Relaxed crystal structures

AgBiSe2 (R-3m), relaxed in r2SCAN+D4:
{"group": "R-3m", "cell": {"a": 4.154, "c": 19.661}, "sites": [["Ag", "3a", 0, 0, 0], ["Bi", "3b", 0, 0, 0.5], ["Se", "6c", 0, 0, 0.2542]]}

Ag3BiSe3 (R3c), relaxed in r2SCAN+D4:
{"group": "R3c", "cell": {"a": 11.802, "c": 8.449}, "sites": [["Ag", "18b", 0.2691, 0.3055, 0.205], ["Bi", "6a", 0, 0, 0.0399], ["Se", "18b", 0.222, 0.0967, 0.36]]}

Ag5BiSe4 (Cmc21), relaxed in r2SCAN+D4:
{"group": "Cmc2_1", "cell": {"a": 8.181, "b": 12.829, "c": 8.822}, "sites": [["Bi", "4a", 0, 0.3074, 0.088], ["Ag", "4a", 0.5, 0.3548, 0.1718], ["Ag", "8b", 0.1883, 0.0471, 0.3076], ["Ag", "8b", 0.3253, 0.1162, 0.0029], ["Se", "4a", 0, 0.0297, 0.0237], ["Se", "4a", 0.5, 0.006, 0.1965], ["Se", "8b", 0.2414, 0.2553, 0.2809]]}

AgBiSe2 (Pnma), relaxed in r2SCAN+D4:
{"group": "Pnma", "cell": {"a": 6.373, "b": 4.179, "c": 16.642}, "sites": [["Bi", "4c", 0.2765, 0.25, 0.0736], ["Ag", "4c", 0.8304, 0.75, 0.1592], ["Se", "4c", 0.7033, 0.25, 0.0698], ["Se", "4c", 0.2405, 0.75, 0.1835]]}

Ag5BiSe4 (P2/m), relaxed in r2SCAN+D4:
{"group": "P2/m", "cell": {"a": 7.26, "b": 4.307, "c": 7.176, "beta": 89.45}, "sites": [["Bi", "1a", 0, 0, 0], ["Ag", "1e", 0.5, 0.5, 0], ["Ag", "2m", 0.3213, 0, 0.5873], ["Ag", "2n", 0.8374, 0.5, 0.6236], ["Se", "2m", 0.3438, 0, 0.2186], ["Se", "2n", 0.82, 0.5, 0.2211]]}

Ag5BiSe4 (P2/c), relaxed in r2SCAN+D4:
{"group": "P2/c", "cell": {"a": 7.11, "b": 8.581, "c": 7.378, "beta": 90.4}, "sites": [["Bi", "2e", 0, 0.1324, 0.25], ["Ag", "2e", 0, 0.618, 0.25], ["Ag", "4g", 0.6066, 0.1263, 0.5692], ["Ag", "4g", 0.6063, 0.6229, 0.5907], ["Se", "4g", 0.2217, 0.1306, 0.5894], ["Se", "4g", 0.2176, 0.6219, 0.5774]]}
